Relaxed structures from a DFT study of SiMe4 adsorbed on amorphous SiO2 with 4.1 OH per nm²

They can include metastable forms and reference structures, such as a clean host or a free molecule. Learned potentials proposed many of the starting structures, and made any amorphous part.

A slab (C4H24O60Si30), relaxed in r2SCAN+rVV10 with the first 34 atoms held:
118
Lattice="12.0481 0 0 -0.1842 12.0409 0 0 0 32" pbc="T T F"
H 6.495 8.504 5
H 1.397 2.37 5.221
H 5.891 4.253 5.189
H 11.44 11.547 5.236
O 0.269 11.591 5.618
O 0.771 2.226 5.933
O 8.161 3.645 6.092
H 10.633 4.226 6.212
Si 6.606 3.958 6.436
Si 6.571 8.685 6.449
Si 0.771 0.764 6.654
O 7.192 10.182 6.744
H 2.94 4.14 6.884
Si 9.444 3.98 7.027
O 5.941 2.668 7.147
O 7.549 7.546 7.092
O 5.076 8.57 7.086
O 2.237 0.405 7.21
O 6.488 5.182 7.481
O 9.145 0.083 7.704
O 11.695 0.874 7.784
O 9.067 5.368 7.81
O 3.884 10.753 7.875
O 9.703 2.679 7.951
Si 7.654 6.183 7.968
Si 7.948 10.878 8
Si 3.326 0.06 8.346
Si 10.2 1.178 8.301
Si 4.285 9.267 8.312
O 8.806 9.659 8.647
O 2.967 8.441 8.835
O 6.863 11.426 9.101
O 5.329 9.28 9.562
O 2.308 11.819 9.685
Si 3.018 4.297 8.331
O 3.003 5.892 8.469
O 4.47 1.166 8.661
Si 5.368 2.515 8.671
O 4.39 3.751 8.987
O 1.814 3.589 9.155
O 7.315 6.42 9.534
Si 2.846 7.023 9.579
O 6.527 2.619 9.816
O 10.352 1.089 9.901
Si 9.197 9.467 10.214
O 1.405 6.796 10.293
O 11.73 3.275 10.534
O 10.684 9.99 10.493
O 4.131 7.033 10.583
Si 1.295 3.313 10.666
O 8.997 7.954 10.712
Si 7.111 11.488 10.704
O 9.048 3.179 10.76
Si 10.456 2.362 10.907
Si 4.959 8.405 10.913
O 7.971 0.856 11.036
Si 7.619 2.43 11.007
Si 7.648 7.08 10.964
Si 2.011 0.287 11.14
O 8.182 10.358 11.104
O 1.952 1.922 11.223
O 0.332 11.793 11.358
O 6.406 8.002 11.491
O 1.671 4.576 11.646
O 5.867 11.318 11.723
Si 1.166 6.127 11.758
Si 11.436 10.574 11.796
O 3.965 9.262 11.852
O 7.921 6.042 12.165
O 0.257 9.322 12.334
O 2.76 11.629 12.271
O 10.734 1.832 12.397
O 11.702 6.16 12.361
O 7.175 2.751 12.528
O 1.961 7.171 12.734
H 4.131 3.925 12.77
O 10.384 11.213 12.878
Si 3.37 10.284 12.959
H 4.294 5.564 13.407
Si 1.172 8.464 13.364
Si 5.963 11.268 13.374
Si 10.342 0.695 13.468
H 8.01 10.369 13.469
H 5.597 4.398 13.621
C 4.513 4.511 13.61
Si 8.215 6.459 13.724
O 9.667 7.216 13.728
O 8.791 0.932 13.833
Si 11.162 6.642 13.841
O 7.133 10.239 13.849
O 6.272 0.716 13.944
Si 7.427 1.84 13.876
O 2.284 9.505 13.889
O 4.575 10.688 13.938
H 6.995 8.321 14.138
H 1.434 4.009 14.368
O 7.072 7.381 14.364
O 0.124 7.799 14.414
H 3.346 1.615 14.62
O 8.352 5.111 14.625
O 11.326 0.942 14.729
H 9.266 4.957 14.927
O 11.055 5.383 14.865
H 7.58 3.691 15.065
H 11.867 4.912 15.099
H 1.855 5.603 15.066
O 7.329 2.752 15.183
Si 3.743 3.991 15.234
C 1.932 4.52 15.2
H 11.319 0.324 15.46
C 3.745 2.14 15.492
H 4.747 1.755 15.68
H 1.444 4.242 16.139
H 3.119 1.881 16.35
H 4.628 5.942 16.49
C 4.6 4.861 16.647
H 5.632 4.514 16.737
H 4.103 4.67 17.601

A slab (C4H24O60Si30), relaxed in r2SCAN+rVV10 with the first 34 atoms held:
118
Lattice="12.0481 0 0 -0.1842 12.0409 0 0 0 32" pbc="T T F"
H 6.495 8.504 5
H 1.397 2.37 5.221
H 5.891 4.253 5.189
H 11.44 11.547 5.236
O 0.269 11.591 5.618
O 0.771 2.226 5.933
O 8.161 3.645 6.092
H 10.633 4.226 6.212
Si 6.606 3.958 6.436
Si 6.571 8.685 6.449
Si 0.771 0.764 6.654
O 7.192 10.182 6.744
H 2.94 4.14 6.884
Si 9.444 3.98 7.027
O 5.941 2.668 7.147
O 7.549 7.546 7.092
O 5.076 8.57 7.086
O 2.237 0.405 7.21
O 6.488 5.182 7.481
O 9.145 0.083 7.704
O 11.695 0.874 7.784
O 9.067 5.368 7.81
O 3.884 10.753 7.875
O 9.703 2.679 7.951
Si 7.654 6.183 7.968
Si 7.948 10.878 8
Si 3.326 0.06 8.346
Si 10.2 1.178 8.301
Si 4.285 9.267 8.312
O 8.806 9.659 8.647
O 2.967 8.441 8.835
O 6.863 11.426 9.101
O 5.329 9.28 9.562
O 2.308 11.819 9.685
Si 3.017 4.297 8.332
O 3.006 5.892 8.469
O 4.47 1.166 8.661
Si 5.367 2.515 8.67
O 4.388 3.749 8.988
O 1.811 3.593 9.159
O 7.315 6.419 9.534
Si 2.847 7.024 9.58
O 6.53 2.62 9.812
O 10.349 1.085 9.901
Si 9.199 9.467 10.213
O 1.405 6.795 10.292
O 11.73 3.265 10.545
O 10.689 9.985 10.486
O 4.13 7.034 10.585
Si 1.295 3.312 10.67
O 8.997 7.954 10.712
Si 7.111 11.486 10.704
O 9.051 3.175 10.765
Si 10.455 2.351 10.915
Si 4.958 8.407 10.914
O 7.967 0.857 11.042
Si 7.619 2.432 11.005
Si 7.648 7.082 10.963
Si 2.014 0.288 11.14
O 8.187 10.36 11.102
O 1.958 1.923 11.225
O 0.334 11.794 11.354
O 6.406 8.004 11.49
O 1.667 4.576 11.651
O 5.868 11.315 11.724
Si 1.164 6.129 11.758
Si 11.44 10.572 11.788
O 3.967 9.264 11.853
O 7.919 6.045 12.168
O 0.263 9.321 12.327
O 2.763 11.63 12.272
O 10.727 1.814 12.405
O 11.699 6.165 12.359
O 7.165 2.76 12.523
O 1.959 7.171 12.735
H 4.121 3.933 12.777
O 10.383 11.209 12.86
Si 3.372 10.286 12.961
H 4.292 5.592 13.358
Si 1.174 8.469 13.365
Si 5.963 11.274 13.375
Si 10.327 0.669 13.475
H 8.021 10.392 13.511
H 5.606 4.438 13.576
C 4.521 4.547 13.588
Si 8.212 6.473 13.723
O 9.667 7.222 13.726
O 8.783 0.951 13.842
Si 11.162 6.651 13.838
O 6.263 0.726 13.938
Si 7.416 1.852 13.871
O 2.288 9.504 13.889
O 7.133 10.25 13.859
O 4.577 10.691 13.939
H 6.999 8.34 14.14
H 1.473 4.042 14.408
O 7.072 7.398 14.361
O 0.126 7.802 14.413
O 8.347 5.127 14.632
H 3.419 1.674 14.723
O 11.28 0.742 14.778
H 9.255 4.984 14.949
O 11.067 5.391 14.867
H 7.57 3.709 15.05
H 11.901 4.982 15.139
H 1.875 5.656 15.069
O 7.332 2.767 15.178
Si 3.792 4.077 15.246
C 1.97 4.578 15.224
H 11.068 1.37 15.47
C 3.825 2.238 15.569
H 4.835 1.876 15.752
H 1.499 4.312 16.177
H 3.219 1.998 16.447
H 4.662 6.088 16.412
C 4.662 5.013 16.607
H 5.704 4.694 16.682
H 4.194 4.844 17.579

A slab (C4H24O60Si30), relaxed in r2SCAN+rVV10 with the first 34 atoms held:
118
Lattice="12.0481 0 0 -0.1842 12.0409 0 0 0 32" pbc="T T F"
H 6.495 8.504 5
H 1.397 2.37 5.221
H 5.891 4.253 5.189
H 11.44 11.547 5.236
O 0.269 11.591 5.618
O 0.771 2.226 5.933
O 8.161 3.645 6.092
H 10.633 4.226 6.212
Si 6.606 3.958 6.436
Si 6.571 8.685 6.449
Si 0.771 0.764 6.654
O 7.192 10.182 6.744
H 2.94 4.14 6.884
Si 9.444 3.98 7.027
O 5.941 2.668 7.147
O 7.549 7.546 7.092
O 5.076 8.57 7.086
O 2.237 0.405 7.21
O 6.488 5.182 7.481
O 9.145 0.083 7.704
O 11.695 0.874 7.784
O 9.067 5.368 7.81
O 3.884 10.753 7.875
O 9.703 2.679 7.951
Si 7.654 6.183 7.968
Si 7.948 10.878 8
Si 3.326 0.06 8.346
Si 10.2 1.178 8.301
Si 4.285 9.267 8.312
O 8.806 9.659 8.647
O 2.967 8.441 8.835
O 6.863 11.426 9.101
O 5.329 9.28 9.562
O 2.308 11.819 9.685
Si 3.017 4.296 8.332
O 3.003 5.891 8.471
O 4.47 1.166 8.661
Si 5.367 2.515 8.67
O 4.388 3.75 8.988
O 1.812 3.591 9.159
O 7.314 6.42 9.533
Si 2.846 7.024 9.581
O 6.53 2.618 9.813
O 10.347 1.084 9.901
Si 9.199 9.466 10.212
O 1.405 6.796 10.295
O 11.729 3.264 10.542
O 10.689 9.983 10.487
O 4.13 7.033 10.584
Si 1.294 3.311 10.669
O 8.996 7.953 10.712
Si 7.111 11.485 10.704
O 9.05 3.173 10.767
Si 10.455 2.35 10.915
Si 4.957 8.407 10.914
O 7.964 0.856 11.047
Si 7.617 2.431 11.007
Si 7.646 7.082 10.963
Si 2.013 0.286 11.141
O 8.187 10.359 11.102
O 1.956 1.921 11.226
O 0.334 11.791 11.355
O 6.405 8.005 11.49
O 1.665 4.575 11.65
O 5.867 11.309 11.721
Si 1.163 6.128 11.759
Si 11.438 10.571 11.79
O 3.963 9.263 11.852
O 7.915 6.043 12.165
O 0.258 9.32 12.332
O 2.763 11.629 12.272
O 10.731 1.815 12.404
O 11.697 6.162 12.36
O 7.163 2.761 12.525
O 1.957 7.169 12.738
H 4.105 3.981 12.777
O 10.379 11.211 12.859
Si 3.37 10.283 12.962
Si 1.171 8.466 13.368
Si 5.964 11.266 13.372
Si 10.329 0.672 13.476
H 4.295 5.589 13.481
H 8.02 10.376 13.494
H 5.581 4.395 13.643
C 4.498 4.526 13.64
Si 8.208 6.468 13.721
O 9.662 7.22 13.724
Si 11.157 6.649 13.837
O 6.27 0.718 13.934
O 8.79 0.965 13.851
Si 7.414 1.852 13.873
O 2.286 9.502 13.89
O 7.136 10.242 13.854
O 4.578 10.687 13.938
H 6.997 8.334 14.141
H 1.418 4.025 14.37
O 7.068 7.392 14.361
O 0.122 7.798 14.415
H 3.29 1.607 14.521
O 8.343 5.12 14.627
O 11.29 0.741 14.775
H 9.253 4.978 14.943
O 11.054 5.389 14.866
H 7.555 3.705 15.059
H 11.884 4.966 15.129
H 1.853 5.592 15.118
O 7.309 2.765 15.181
Si 3.721 3.949 15.241
C 1.916 4.505 15.22
C 3.688 2.09 15.419
H 11.079 1.365 15.47
H 4.681 1.679 15.601
H 1.423 4.203 16.15
H 3.05 1.803 16.259
H 4.626 5.83 16.588
C 4.581 4.743 16.696
H 5.606 4.375 16.778
H 4.072 4.518 17.636

A slab (C4H24O60Si30), relaxed in r2SCAN+rVV10 with the first 34 atoms held:
118
Lattice="12.0481 0 0 -0.1842 12.0409 0 0 0 32" pbc="T T F"
H 6.495 8.504 5
H 1.397 2.37 5.221
H 5.891 4.253 5.189
H 11.44 11.547 5.236
O 0.269 11.591 5.618
O 0.771 2.226 5.933
O 8.161 3.645 6.092
H 10.633 4.226 6.212
Si 6.606 3.958 6.436
Si 6.571 8.685 6.449
Si 0.771 0.764 6.654
O 7.192 10.182 6.744
H 2.94 4.14 6.884
Si 9.444 3.98 7.027
O 5.941 2.668 7.147
O 7.549 7.546 7.092
O 5.076 8.57 7.086
O 2.237 0.405 7.21
O 6.488 5.182 7.481
O 9.145 0.083 7.704
O 11.695 0.874 7.784
O 9.067 5.368 7.81
O 3.884 10.753 7.875
O 9.703 2.679 7.951
Si 7.654 6.183 7.968
Si 7.948 10.878 8
Si 3.326 0.06 8.346
Si 10.2 1.178 8.301
Si 4.285 9.267 8.312
O 8.806 9.659 8.647
O 2.967 8.441 8.835
O 6.863 11.426 9.101
O 5.329 9.28 9.562
O 2.308 11.819 9.685
Si 3.017 4.295 8.331
O 3.011 5.891 8.466
O 4.471 1.165 8.661
Si 5.368 2.515 8.67
O 4.387 3.748 8.987
O 1.811 3.591 9.157
O 7.316 6.417 9.535
Si 2.848 7.022 9.575
O 6.53 2.626 9.811
O 10.36 1.093 9.9
Si 9.194 9.469 10.215
O 1.404 6.792 10.283
O 10.684 9.985 10.492
O 11.735 3.276 10.552
O 4.128 7.034 10.585
Si 1.301 3.312 10.671
O 8.996 7.955 10.712
Si 7.112 11.495 10.704
O 9.053 3.185 10.761
Si 10.458 2.361 10.911
Si 4.96 8.405 10.912
O 7.984 0.863 11.011
Si 7.624 2.434 10.999
Si 7.649 7.08 10.964
Si 2.009 0.285 11.138
O 8.178 10.36 11.105
O 1.955 1.919 11.223
O 0.33 11.79 11.352
O 6.406 8.001 11.488
O 1.687 4.576 11.646
Si 1.173 6.123 11.748
O 5.872 11.352 11.734
Si 11.443 10.564 11.792
O 3.975 9.268 11.854
O 7.924 6.051 12.173
O 11.709 6.157 12.349
O 0.271 9.314 12.325
O 2.754 11.624 12.27
O 10.721 1.821 12.402
O 7.172 2.743 12.52
O 1.971 7.167 12.722
O 10.397 11.195 12.881
H 4.28 5.428 13.019
Si 3.371 10.285 12.959
H 4.369 3.67 13.179
Si 1.182 8.457 13.359
Si 5.951 11.303 13.387
Si 10.324 0.674 13.46
H 8.008 10.434 13.524
C 4.634 4.616 13.66
H 5.723 4.671 13.684
Si 8.22 6.496 13.724
O 9.683 7.229 13.718
O 8.756 0.865 13.78
Si 11.17 6.636 13.828
Si 7.434 1.835 13.867
O 2.291 9.496 13.888
O 7.12 10.272 13.865
O 4.567 10.704 13.94
O 6.238 0.751 13.973
H 7.01 8.379 14.113
O 7.092 7.442 14.351
O 0.137 7.784 14.407
H 1.685 5.448 14.624
O 11.27 0.94 14.745
H 1.734 3.665 14.697
O 8.335 5.167 14.658
O 11.048 5.369 14.843
H 9.249 4.994 14.947
H 7.638 3.708 15.022
H 11.848 4.877 15.068
O 7.46 2.755 15.167
C 2.023 4.588 15.208
Si 3.895 4.752 15.373
H 3.882 7.232 15.431
H 11.229 0.339 15.491
H 4.337 2.412 16.077
C 4.253 6.441 16.089
H 1.552 4.622 16.195
H 5.327 6.598 16.204
C 4.499 3.402 16.511
H 5.567 3.488 16.715
H 3.782 6.571 17.067
H 3.968 3.441 17.466
